Relaxed structures from a DFT study of the aqueous cleavage of the Si-N bond of Si(NHSiH3)3-NH2 (a cluster model of silicon nitride) by HCl; 3 further explicit waters, its parts already together

They can include metastable forms and fragments. Learned potentials proposed many of the starting structures.

The reactants' complex (1 Cl, 21 H, 4 N, 3 O and 4 Si atoms, singlet), relaxed in B3LYP-D4 in a continuum of water:
33
pbc="F F F"
Si 2.124 1.36 0.371
N 0.798 0.257 0.542
Si -0.085 -0.453 -0.717
N 0.311 0.203 -2.235
Si 1.193 -0.593 -3.504
N 0.072 -2.144 -0.71
Si 1.184 -3.063 0.26
N -1.839 -0.054 -0.408
Cl -0.221 0.159 3.713
O -0.632 2.945 2.348
O -2.481 -1.215 2.087
O -1.878 2.742 -0.076
H 1.715 2.661 -0.22
H 3.18 0.79 -0.502
H 2.681 1.603 1.722
H 0.479 0.117 1.514
H 0.041 1.171 -2.424
H 0.398 -1.67 -4.149
H 2.439 -1.205 -2.98
H 1.53 0.432 -4.519
H -0.536 -2.69 -1.324
H 1.063 -4.479 -0.161
H 0.878 -2.96 1.709
H 2.581 -2.605 0.059
H -2.47 -0.392 -1.144
H -2.162 -0.476 0.497
H -1.419 2.836 0.797
H -1.112 3.51 2.973
H -0.533 2.078 2.812
H -2.286 -2.165 2.061
H -1.964 0.986 -0.331
H -1.773 -0.829 2.66
H -1.275 3.143 -0.72

The products' complex (1 Cl, 21 H, 4 N, 3 O and 4 Si atoms, singlet), relaxed in B3LYP-D4 in a continuum of water:
33
pbc="F F F"
Si 0.252 -0.31 2.607
N 0.408 -0.281 0.875
Si -0.567 -1.17 -0.204
N -1.757 -0.199 -0.951
Si -2.411 1.33 -0.453
N -1.305 -2.471 0.616
Si -3.008 -2.658 0.898
N 0.635 1.489 -2.928
Cl 0.653 -1.947 -1.731
O 1.556 2.079 -0.455
O 4.14 1.279 -0.178
O 3.322 -1.212 0.797
H 1.113 0.774 3.139
H -1.142 -0.087 3.067
H 0.706 -1.611 3.157
H 0.835 0.577 0.487
H -2.174 -0.59 -1.799
H -2.026 1.577 0.953
H -3.89 1.297 -0.572
H -1.914 2.454 -1.289
H -0.71 -3.236 0.938
H -3.179 -3.804 1.823
H -3.767 -2.932 -0.349
H -3.582 -1.435 1.512
H 0.393 2.289 -3.518
H -0.212 0.926 -2.825
H 1.277 2.978 -0.226
H 3.228 1.657 -0.272
H 1.209 1.908 -1.394
H 1.304 0.923 -3.454
H 4.576 1.835 0.485
H 2.356 -1.077 0.766
H 3.681 -0.353 0.478

An intermediate (1 Cl, 21 H, 4 N, 3 O and 4 Si atoms, singlet), relaxed in B3LYP-D4 in a continuum of water:
33
pbc="F F F"
Si -1.124 1.642 -2.106
N -1.11 0.364 -0.942
Si 0.103 -0.726 -0.369
N 0.469 -2.197 -1.204
Si 1.42 -2.586 -2.596
N 1.102 -0.234 0.985
Si 2.842 -0.274 1.083
N -1.168 -1.62 0.801
Cl 1.702 0.392 -1.802
O 0.603 2.605 1.196
O -2.382 0.16 2.696
O -2.064 2.714 1.76
H -2.532 2.132 -2.111
H -0.803 1.215 -3.49
H -0.266 2.804 -1.764
H -2.023 0.253 -0.501
H -0.012 -3.02 -0.841
H 1.178 -4.04 -2.82
H 2.883 -2.416 -2.421
H 1.01 -1.88 -3.835
H 0.687 -0.446 1.895
H 3.156 -0.543 2.513
H 3.451 -1.351 0.268
H 3.479 1.015 0.725
H -0.734 -2.385 1.328
H -1.947 -2.038 0.281
H -1.593 -0.979 1.506
H 0.788 3.005 0.333
H 0.773 1.639 1.067
H -1.948 0.148 3.562
H -2.282 1.091 2.373
H -1.107 2.721 1.5
H -2.552 2.835 0.932

A reactant or product on its own (1 Cl, 12 H, 3 N and 4 Si atoms, singlet), relaxed in B3LYP-D4 in a continuum of water:
20
pbc="F F F"
Si -2.561 -0.28 -0.032
N -1.241 -0.624 1.044
Si 0.215 0.255 1.154
Cl 0.591 0.698 3.175
N 0.083 1.715 0.284
Si 0.912 2.104 -1.192
N 1.506 -0.675 0.543
Si 1.359 -2.168 -0.334
H -2.089 -0.158 -1.433
H -3.518 -1.408 0.072
H -3.266 0.98 0.317
H -1.379 -1.406 1.687
H -0.506 2.452 0.675
H 0.35 3.384 -1.686
H 0.71 1.047 -2.212
H 2.376 2.268 -0.996
H 2.458 -0.361 0.735
H 0.847 -3.277 0.512
H 2.713 -2.525 -0.823
H 0.439 -2.021 -1.489
